Relaxed surfaces of CaMoO3 (Pnma)

Miller indices refer to the conventional cell with roughly a = 5.6 Å, b = 7.8 Å, c = 5.5 Å. A slab's termination, or an adsorbate's site, needn't be the most stable one. Unless it was free, the lattice is the bulk crystal's, which may come from another functional.

A (110) slab with OH added as an adsorbate (8 Ca, 1 H, 8 Mo and 25 O atoms, net moment 1 μB), relaxed in r2SCAN+U with the first 13 atoms held:
42
Lattice="5.4788 0 0 0 9.5822 0 0 0 24.4331" pbc="T T F"
O 3.413 8.693 5.985
O 0.489 2.573 6.08
Ca 5.348 0.124 6.598
O 0.861 7.728 6.747
Mo 2.548 8.229 7.435
Mo 0.076 3.305 7.609
O 4.322 4.623 8.029
O 1.649 0.147 8.269
O 4.794 1.743 8.348
Ca 0.031 6.663 8.588
O 4.258 8.608 8.613
O 2.37 6.743 8.681
Ca 2.76 1.842 9.285
O 1.428 3.769 8.85
Mo 0.047 0.262 9.739
Mo 2.978 5.004 9.752
O 4.516 6.101 10.585
Ca 3.028 7.964 10.695
O 3.531 3.338 10.861
O 3.885 0.525 11.008
O 1.146 1.592 10.983
O 0.78 8.359 11.029
Ca 0.268 3.716 11.286
O 1.804 5.585 11.382
Mo 2.837 1.911 12.19
Mo 0.234 6.677 12.162
Ca 0.06 0.294 12.677
O 4.164 7.89 13.073
O 5.074 4.929 13.193
O 1.621 3.139 13.385
O 4.497 2.17 13.525
Ca 2.773 5.072 13.497
O 2.128 0.441 13.594
O 1.52 7.224 13.881
Mo 2.854 8.44 14.295
Mo 5.47 3.536 14.601
H 0.822 5.864 15.134
Ca 2.804 1.906 15.352
O 3.895 3.917 15.359
O 1.117 4.972 15.364
O 0.666 2.393 15.78
O 3.382 9.164 15.802

A (110) slab with O added as an adsorbate (8 Ca, 8 Mo and 25 O atoms), relaxed in r2SCAN+U with the first 13 atoms held:
41
Lattice="5.4788 0 0 0 9.5822 0 0 0 24.4331" pbc="T T F"
O 3.413 8.693 5.985
O 0.489 2.573 6.08
Ca 5.348 0.124 6.598
O 0.861 7.728 6.747
Mo 2.548 8.229 7.435
Mo 0.076 3.305 7.609
O 4.322 4.623 8.029
O 1.649 0.147 8.269
O 4.794 1.743 8.348
Ca 0.031 6.663 8.588
O 4.258 8.608 8.613
O 2.37 6.743 8.681
Ca 2.76 1.842 9.285
O 1.454 3.782 8.81
Mo 0.045 0.26 9.739
Mo 2.961 5.011 9.745
O 4.498 6.154 10.625
Ca 3.015 8.007 10.706
O 3.529 3.361 10.828
O 3.894 0.539 10.99
O 1.144 1.558 10.968
O 0.74 8.299 11.033
Ca 0.238 3.639 11.409
O 1.748 5.568 11.356
Mo 0.209 6.666 12.136
Mo 2.854 1.937 12.169
Ca 0.055 0.371 12.728
O 4.181 7.932 13.035
O 5.068 5.094 13.129
O 4.5 2.252 13.418
O 1.627 3.171 13.357
O 2.185 0.432 13.526
Ca 2.783 5.071 13.561
O 1.507 7.246 13.676
Mo 2.841 8.421 14.255
Mo 0.139 3.603 14.727
Ca 2.886 1.928 15.303
O 1.16 4.877 15.319
O 3.96 3.946 15.356
O 0.641 2.198 15.698
O 3.327 9.111 15.78

A (110) slab with O added as an adsorbate (8 Ca, 8 Mo and 25 O atoms), relaxed in r2SCAN+U with the first 13 atoms held:
41
Lattice="5.4788 0 0 0 9.5822 0 0 0 24.4331" pbc="T T F"
O 3.413 8.693 5.985
O 0.489 2.573 6.08
Ca 5.348 0.124 6.598
O 0.861 7.728 6.747
Mo 2.548 8.229 7.435
Mo 0.076 3.305 7.609
O 4.322 4.623 8.029
O 1.649 0.147 8.269
O 4.794 1.743 8.348
Ca 0.031 6.663 8.588
O 4.258 8.608 8.613
O 2.37 6.743 8.681
Ca 2.76 1.842 9.285
O 1.428 3.76 8.854
Mo 0.047 0.25 9.748
Mo 2.984 5.003 9.752
O 4.528 6.093 10.589
Ca 3.029 7.934 10.744
O 3.532 3.318 10.841
O 3.866 0.545 11.027
O 1.189 1.554 10.987
O 0.77 8.366 11.05
Ca 0.271 3.706 11.284
O 1.832 5.594 11.378
Mo 2.862 1.894 12.168
Mo 0.259 6.658 12.182
Ca 0.1 0.298 12.772
O 4.209 7.9 13.087
O 1.687 3.117 13.206
O 5.104 4.857 13.168
O 4.37 2.145 13.349
O 2.24 0.375 13.506
Ca 2.83 5.045 13.519
O 1.583 7.143 13.87
Mo 2.861 8.379 14.319
Mo 0.115 3.597 14.66
Ca 2.861 1.855 15.337
O 0.592 2.018 15.395
O 3.976 3.859 15.388
O 1.245 4.681 15.385
O 3.303 9.122 15.843

A (110) slab with O2H added as an adsorbate (8 Ca, 1 H, 8 Mo and 26 O atoms, net moment 1 μB), relaxed in r2SCAN+U with the first 13 atoms held:
43
Lattice="5.4788 0 0 0 9.5822 0 0 0 24.4331" pbc="T T F"
O 3.413 8.693 5.985
O 0.489 2.573 6.08
Ca 5.348 0.124 6.598
O 0.861 7.728 6.747
Mo 2.548 8.229 7.435
Mo 0.076 3.305 7.609
O 4.322 4.623 8.029
O 1.649 0.147 8.269
O 4.794 1.743 8.348
Ca 0.031 6.663 8.588
O 4.258 8.608 8.613
O 2.37 6.743 8.681
Ca 2.76 1.842 9.285
O 1.425 3.765 8.853
Mo 0.045 0.262 9.737
Mo 2.98 5.001 9.749
O 4.51 6.097 10.588
Ca 3.034 7.96 10.71
O 3.54 3.331 10.848
O 3.884 0.53 11.014
O 1.152 1.598 10.989
O 0.781 8.345 11.003
Ca 0.272 3.723 11.248
O 1.801 5.556 11.373
Mo 2.847 1.922 12.194
Mo 0.252 6.666 12.157
Ca 0.102 0.278 12.668
O 4.261 7.94 13.094
O 5.072 4.893 13.179
O 1.637 3.162 13.429
O 4.498 2.136 13.527
Ca 2.757 5.128 13.549
O 2.159 0.448 13.597
O 1.651 7.247 13.709
Mo 2.915 8.449 14.287
Mo 5.433 3.5 14.56
Ca 2.773 1.884 15.37
O 3.877 3.911 15.367
O 1.028 5.01 15.444
O 0.206 6.175 15.715
O 0.65 2.39 15.773
O 3.345 9.159 15.837
H 5.3 5.907 16.562

A (110) slab with O2H added as an adsorbate (8 Ca, 1 H, 8 Mo and 26 O atoms, net moment 1 μB), relaxed in r2SCAN+U with the first 13 atoms held:
43
Lattice="5.4788 0 0 0 9.5822 0 0 0 24.4331" pbc="T T F"
O 3.413 8.693 5.985
O 0.489 2.573 6.08
Ca 5.348 0.124 6.598
O 0.861 7.728 6.747
Mo 2.548 8.229 7.435
Mo 0.076 3.305 7.609
O 4.322 4.623 8.029
O 1.649 0.147 8.269
O 4.794 1.743 8.348
Ca 0.031 6.663 8.588
O 4.258 8.608 8.613
O 2.37 6.743 8.681
Ca 2.76 1.842 9.285
O 1.452 3.787 8.802
Mo 2.97 5.021 9.717
Mo 0.056 0.25 9.751
O 4.48 6.143 10.653
Ca 3.074 8.023 10.716
O 3.464 3.386 10.832
O 3.917 0.537 10.981
O 1.145 1.548 10.956
O 0.786 8.322 11.088
O 1.698 5.612 11.3
Ca 0.215 3.622 11.354
Mo 2.845 1.904 12.161
Mo 0.314 6.693 12.159
Ca 0.122 0.455 12.835
O 4.57 2.459 13.102
O 4.363 7.975 13.051
O 1.643 3.115 13.341
Ca 2.881 4.976 13.349
O 5.228 5.149 13.282
O 2.346 0.403 13.629
O 1.739 7.082 13.761
Mo 2.976 8.34 14.32
Mo 5.441 3.55 14.555
O 5.197 1.408 15.079
O 3.726 3.963 15.186
Ca 2.637 2.044 15.419
O 1.001 3.636 15.94
O 3.439 8.774 15.927
O 0.483 0.859 16.219
H 5.403 0.096 16.446

A (110) slab with O2H added as an adsorbate (8 Ca, 1 H, 8 Mo and 26 O atoms, net moment 1 μB), relaxed in r2SCAN+U with the first 13 atoms held:
43
Lattice="5.4788 0 0 0 9.5822 0 0 0 24.4331" pbc="T T F"
O 3.413 8.693 5.985
O 0.489 2.573 6.08
Ca 5.348 0.124 6.598
O 0.861 7.728 6.747
Mo 2.548 8.229 7.435
Mo 0.076 3.305 7.609
O 4.322 4.623 8.029
O 1.649 0.147 8.269
O 4.794 1.743 8.348
Ca 0.031 6.663 8.588
O 4.258 8.608 8.613
O 2.37 6.743 8.681
Ca 2.76 1.842 9.285
O 1.438 3.773 8.831
Mo 0.054 0.252 9.743
Mo 2.966 5.015 9.735
O 4.48 6.114 10.668
Ca 3.06 8 10.706
O 3.474 3.374 10.868
O 3.898 0.536 10.984
O 1.145 1.57 10.959
O 0.807 8.358 11.044
Ca 0.231 3.653 11.298
O 1.743 5.524 11.338
Mo 2.83 1.887 12.163
Mo 0.296 6.711 12.192
Ca 0.109 0.368 12.756
O 4.6 2.393 13.105
O 4.295 7.981 13.11
Ca 2.846 4.974 13.284
O 1.631 3.071 13.418
O 5.237 5.026 13.411
O 2.294 0.38 13.6
O 1.732 7.022 13.867
Mo 2.926 8.345 14.352
Mo 5.372 3.504 14.515
O 5.257 1.386 15.054
O 3.77 3.796 15.246
Ca 2.501 1.881 15.436
O 0.978 3.61 15.881
O 3.306 8.94 15.951
O 0.389 0.893 16.307
H 5.301 0.12 16.47

A (110) slab (8 Ca, 8 Mo and 24 O atoms), relaxed in r2SCAN+U with the first 13 atoms held:
40
Lattice="5.4788 0 0 0 9.5822 0 0 0 24.4331" pbc="T T F"
O 3.413 8.693 5.985
O 0.489 2.573 6.08
Ca 5.348 0.124 6.598
O 0.861 7.728 6.747
Mo 2.548 8.229 7.435
Mo 0.076 3.305 7.609
O 4.322 4.623 8.029
O 1.649 0.147 8.269
O 4.794 1.743 8.348
Ca 0.031 6.663 8.588
O 4.258 8.608 8.613
O 2.37 6.743 8.681
Ca 2.76 1.842 9.285
O 1.43 3.773 8.845
Mo 0.04 0.258 9.728
Mo 2.976 5.006 9.75
O 4.495 6.106 10.614
Ca 3.022 7.972 10.702
O 3.504 3.356 10.929
O 3.867 0.527 10.981
O 1.126 1.599 10.95
O 0.768 8.349 11.008
Ca 0.28 3.736 11.231
O 1.756 5.599 11.321
Mo 2.778 1.863 12.207
Mo 0.237 6.701 12.186
Ca 0.018 0.283 12.648
O 4.167 7.938 13.083
O 1.516 3.094 13.32
Ca 2.768 5.039 13.347
O 5.109 4.963 13.255
O 2.052 0.377 13.586
O 4.384 1.974 13.668
O 1.585 7.075 13.91
Mo 2.814 8.399 14.325
Mo 5.285 3.475 14.499
O 3.597 3.974 15.187
Ca 2.604 1.997 15.337
O 0.67 3.009 15.949
O 3.229 9.131 15.853
